Relaxed structures: Fm-3m SrF2(110) on F-43m InP(100)

3 cells of SrF2(110) on 4 of InP(100), with [001] along [001]; the film is strained by +1.9% and −3.9% in the plane and +1.1% along its normal. The learned potential PET-MAD placed the film on the substrate, for up to three pairs of terminations. DFT then relaxed up to 6 Å on each side of the interface, with the rest of the substrate held and the rest of the film rigid, and the same atoms of each slab alone.

The interface (54 F, 32 In, 32 P and 27 Sr atoms), relaxed in r2SCAN+rVV10:
145
Lattice="4.162 4.162 0 -8.3241 8.3241 0 0 0 53.76" pbc="T T F"
In -0.001 0.005 6.745
In -4.163 4.167 6.745
P 0.001 2.387 6.952
P 0.001 5.946 6.95
P -4.161 6.549 6.952
P -4.161 10.108 6.95
In -2.08 6.242 8.505
In 2.078 6.243 8.506
In -6.242 10.404 8.505
In -2.084 10.405 8.506
P -2.088 4.161 9.993
P 2.088 4.16 9.994
P -6.25 8.323 9.993
P -2.074 8.322 9.994
In 0 0 11.457
In -4.162 4.162 11.457
In 0 4.162 11.457
In -4.162 8.324 11.457
P 0 2.081 12.928
P -4.162 6.243 12.928
P 0 6.243 12.928
P -4.162 10.405 12.928
In -2.081 2.081 14.4
In 2.081 2.081 14.4
In -6.243 6.243 14.4
In -2.081 6.243 14.4
P -2.081 4.162 15.871
P 2.081 4.162 15.871
P -6.243 8.324 15.871
P -2.081 8.324 15.871
In 0 0 17.343
In -4.162 4.162 17.343
In 0 4.162 17.343
In -4.162 8.324 17.343
P 0 2.081 18.814
P -4.162 6.243 18.814
P 0 6.243 18.814
P -4.162 10.405 18.814
In -2.081 2.081 20.286
In 2.081 2.081 20.286
In -6.243 6.243 20.286
In -2.081 6.243 20.286
P -2.081 4.162 21.757
P 2.081 4.162 21.757
P -6.243 8.324 21.757
P -2.081 8.324 21.757
In 0 0 23.229
In -4.162 4.162 23.229
In 0 4.162 23.229
In -4.162 8.324 23.229
P 0.017 2.082 24.736
P 0.051 6.241 24.669
P -4.178 6.252 24.666
P -4.193 10.395 24.727
In -2.054 6.258 26.058
In -2.071 2.086 26.214
In -2.087 10.365 26.159
In -6.249 10.392 26.275
P -2.384 4.259 27.611
P -6.427 8.237 27.748
P -1.731 8.273 27.667
P 2.234 4.182 27.771
In -4.058 7.994 28.287
In -0.111 4.413 28.517
F 0.505 5.788 30.247
F -4.185 6.68 30.159
F -1.142 3.58 30.432
Sr -3.904 4.101 30.369
Sr -1.092 1.127 30.59
Sr -6.7 6.88 30.638
F -4.881 11.257 30.675
F -2.032 8.721 30.777
F -7.096 9.223 30.764
F -2.871 5.07 32.391
F -0.644 7.139 32.511
Sr -3.128 7.531 32.548
F 1.973 4.425 32.567
Sr -0.428 4.713 32.553
F -5.556 7.779 32.592
Sr -5.976 10.268 32.592
F -0.143 2.287 32.653
F -3.53 9.952 32.681
F -1.451 3.741 34.613
Sr -3.873 4.025 34.603
F 0.599 5.739 34.63
F -4.161 6.46 34.614
F -2.136 8.495 34.622
F -6.979 9.234 34.649
Sr -1.11 1.258 34.652
Sr -6.638 6.8 34.65
F -4.945 11.316 34.654
F -0.077 2.272 36.689
F 2.044 4.396 36.688
Sr -0.404 4.721 36.688
F -2.852 5.047 36.689
F -0.73 7.171 36.688
Sr -3.179 7.496 36.688
F -5.627 7.822 36.689
F -3.505 9.946 36.688
Sr -5.954 10.27 36.688
Sr -1.098 1.252 38.753
F -1.424 3.703 38.753
Sr -3.872 4.027 38.753
F 0.616 5.741 38.753
F -4.199 6.477 38.753
Sr -6.647 6.802 38.753
F -2.158 8.515 38.753
F -6.973 9.252 38.753
F -4.933 11.29 38.753
F -0.077 2.272 40.817
F 2.044 4.396 40.817
Sr -0.404 4.721 40.817
F -2.852 5.047 40.817
F -0.73 7.171 40.817
Sr -3.179 7.496 40.817
F -5.627 7.822 40.817
F -3.505 9.946 40.817
Sr -5.954 10.27 40.817
Sr -1.098 1.253 42.857
F -1.418 3.707 42.891
Sr -3.873 4.028 42.857
F 0.614 5.738 42.893
F -4.193 6.482 42.891
Sr -6.648 6.803 42.857
F -2.16 8.513 42.893
F -6.968 9.256 42.891
F -4.935 11.288 42.893
F -0.075 2.272 44.91
F 2.045 4.393 44.913
F -2.85 5.047 44.91
F -0.73 7.168 44.913
F -5.625 7.822 44.91
F -3.504 9.943 44.913
Sr -0.404 4.72 45.011
Sr -3.178 7.494 45.011
Sr -5.953 10.269 45.011
Sr -1.095 1.252 46.845
Sr -3.87 4.026 46.845
Sr -6.645 6.801 46.845
F -1.489 3.634 46.992
F 0.689 5.809 47
F -4.264 6.408 46.992
F -2.086 8.584 47
F -7.038 9.183 46.992
F -4.861 11.358 47

The strained slab of Fm-3m SrF2(110) alone (54 F and 27 Sr atoms), relaxed in r2SCAN+rVV10:
81
Lattice="4.162 4.162 0 -8.3241 8.3241 0 0 0 30.24" pbc="T T F"
F -1.481 3.626 6.878
F 0.697 5.802 6.873
F -4.256 6.4 6.878
F -2.077 8.576 6.873
F -7.03 9.175 6.878
F -4.852 11.351 6.873
Sr -1.086 1.245 7.029
Sr -3.861 4.02 7.029
Sr -6.636 6.794 7.029
Sr -0.395 4.714 8.859
Sr -3.169 7.489 8.859
Sr -5.944 10.263 8.859
F -0.065 2.268 8.959
F 2.054 4.387 8.958
F -2.84 5.042 8.959
F -0.721 7.162 8.958
F -5.614 7.817 8.959
F -3.496 9.937 8.958
Sr -1.089 1.246 11.015
F -1.411 3.699 10.983
Sr -3.864 4.021 11.015
F 0.622 5.731 10.983
F -4.186 6.474 10.983
Sr -6.638 6.795 11.015
F -2.152 8.506 10.983
F -6.96 9.249 10.983
F -4.927 11.28 10.983
F -0.069 2.265 13.056
F 2.053 4.389 13.056
Sr -0.396 4.714 13.056
F -2.844 5.04 13.056
F -0.722 7.164 13.056
Sr -3.17 7.488 13.056
F -5.618 7.815 13.056
F -3.497 9.939 13.056
Sr -5.945 10.263 13.056
Sr -1.089 1.245 15.12
F -1.416 3.696 15.12
Sr -3.864 4.02 15.12
F 0.625 5.734 15.12
F -4.19 6.47 15.12
Sr -6.639 6.795 15.12
F -2.15 8.508 15.12
F -6.965 9.245 15.12
F -4.925 11.283 15.12
F -0.069 2.265 17.184
F 2.053 4.389 17.184
Sr -0.396 4.714 17.184
F -2.844 5.04 17.184
F -0.722 7.164 17.184
Sr -3.17 7.488 17.184
F -5.618 7.815 17.184
F -3.497 9.939 17.184
Sr -5.945 10.263 17.184
Sr -1.09 1.246 19.224
Sr -3.865 4.021 19.224
Sr -6.639 6.796 19.224
F -1.41 3.7 19.258
F 0.623 5.731 19.26
F -4.185 6.475 19.258
F -2.152 8.506 19.26
F -6.96 9.249 19.258
F -4.927 11.281 19.26
F -0.067 2.265 21.278
F 2.053 4.386 21.28
F -2.841 5.04 21.278
F -0.721 7.161 21.28
F -5.616 7.814 21.278
F -3.496 9.935 21.28
Sr -0.395 4.713 21.378
Sr -3.17 7.487 21.378
Sr -5.945 10.262 21.378
Sr -1.087 1.244 23.213
Sr -3.862 4.019 23.213
Sr -6.637 6.794 23.213
F -1.481 3.627 23.359
F 0.697 5.802 23.367
F -4.255 6.401 23.359
F -2.078 8.576 23.367
F -7.03 9.176 23.359
F -4.853 11.351 23.367

The interface (54 F, 32 In, 32 P and 27 Sr atoms), relaxed in r2SCAN+rVV10:
145
Lattice="4.162 4.162 0 -8.3241 8.3241 0 0 0 57.6" pbc="T T F"
P 0.004 6.188 7.076
P -4.158 10.35 7.076
In -1.606 6.25 8.899
In 1.603 6.253 8.909
In -5.768 10.412 8.899
In -2.56 10.415 8.909
P -2.086 4.17 10.31
P 2.081 4.167 10.307
P -6.248 8.332 10.31
P -2.081 8.329 10.307
In -0.003 0.025 11.806
In -0.002 4.137 11.801
In -4.165 4.187 11.806
In -4.164 8.3 11.801
P 0 2.081 13.27
P -4.162 6.243 13.27
P 0 6.243 13.27
P -4.162 10.405 13.27
In -2.081 2.081 14.741
In 2.081 2.081 14.741
In -6.243 6.243 14.741
In -2.081 6.243 14.741
P -2.081 4.162 16.213
P 2.081 4.162 16.213
P -6.243 8.324 16.213
P -2.081 8.324 16.213
In 0 0 17.684
In -4.162 4.162 17.684
In 0 4.162 17.684
In -4.162 8.324 17.684
P 0 2.081 19.156
P -4.162 6.243 19.156
P 0 6.243 19.156
P -4.162 10.405 19.156
In -2.081 2.081 20.628
In 2.081 2.081 20.628
In -6.243 6.243 20.628
In -2.081 6.243 20.628
P -2.081 4.162 22.099
P 2.081 4.162 22.099
P -6.243 8.324 22.099
P -2.081 8.324 22.099
In 0 0 23.57
In -4.162 4.162 23.57
In 0 4.162 23.57
In -4.162 8.324 23.57
P 0 2.081 25.042
P -4.162 6.243 25.042
P 0 6.243 25.042
P -4.162 10.405 25.042
In 2.063 6.232 26.549
In -2.071 6.251 26.481
In -6.233 10.382 26.504
In -2.101 10.423 26.552
P 2.142 4.106 28.011
P -2.012 4.205 27.976
P -2.014 8.296 27.994
P -6.169 8.357 28.064
In 0.078 3.745 29.441
In -4.064 4.579 29.415
In -4.027 7.783 29.45
In 0.071 0.47 29.456
P -0.853 2.115 30.998
P -4.511 6.161 31.2
F -0.101 4.726 33.95
F -2.108 2.728 33.983
F -4.888 5.473 34.033
F -2.885 7.502 34.025
F -7.649 8.253 33.981
F -5.638 10.254 33.957
Sr 0.293 2.327 34.12
Sr -2.488 5.114 34.129
Sr -5.271 7.871 34.166
Sr 0.981 5.797 35.966
Sr -1.8 8.562 36.006
Sr -4.574 11.345 35.973
F -0.734 1.305 36.06
F 1.31 3.351 36.059
F -3.508 4.08 36.069
F -1.462 6.115 36.07
F -6.294 6.849 36.087
F -4.252 8.902 36.087
Sr 0.283 2.325 38.127
F -2.167 2.644 38.091
F -0.037 4.774 38.091
Sr -2.488 5.093 38.131
F -4.94 5.421 38.102
F -2.817 7.543 38.1
Sr -5.269 7.874 38.14
F -7.721 8.198 38.093
F -5.592 10.327 38.094
F -0.736 1.304 40.163
F 1.304 3.342 40.163
F -3.511 4.079 40.163
Sr 0.977 5.791 40.163
F -1.471 6.117 40.163
F -6.286 6.853 40.163
Sr -1.797 8.565 40.163
F -4.245 8.891 40.163
Sr -4.572 11.34 40.163
Sr 0.284 2.322 42.227
F -2.164 2.648 42.227
F -0.043 4.772 42.227
Sr -2.491 5.097 42.227
F -4.939 5.423 42.227
F -2.817 7.547 42.227
Sr -5.266 7.872 42.227
F -7.714 8.198 42.227
F -5.592 10.322 42.227
F -0.736 1.304 44.291
F 1.304 3.342 44.291
F -3.511 4.079 44.291
Sr 0.977 5.791 44.291
F -1.471 6.117 44.291
F -6.286 6.853 44.291
Sr -1.797 8.565 44.291
F -4.245 8.891 44.291
Sr -4.572 11.34 44.291
Sr 0.283 2.323 46.331
Sr -2.491 5.098 46.331
Sr -5.266 7.873 46.331
F -2.166 2.646 46.367
F -0.037 4.777 46.366
F -4.941 5.421 46.367
F -2.812 7.551 46.366
F -7.716 8.195 46.367
F -5.586 10.326 46.366
F -0.736 1.301 48.387
F 1.306 3.342 48.385
F -3.51 4.075 48.387
F -1.468 6.117 48.385
F -6.285 6.85 48.387
F -4.243 8.891 48.385
Sr 0.978 5.789 48.485
Sr -1.797 8.564 48.485
Sr -4.572 11.339 48.485
Sr 0.286 2.321 50.32
Sr -2.489 5.096 50.32
Sr -5.263 7.871 50.32
F -2.092 2.716 50.474
F -0.108 4.703 50.466
F -4.867 5.491 50.474
F -2.882 7.478 50.466
F -7.641 8.266 50.474
F -5.657 10.253 50.466
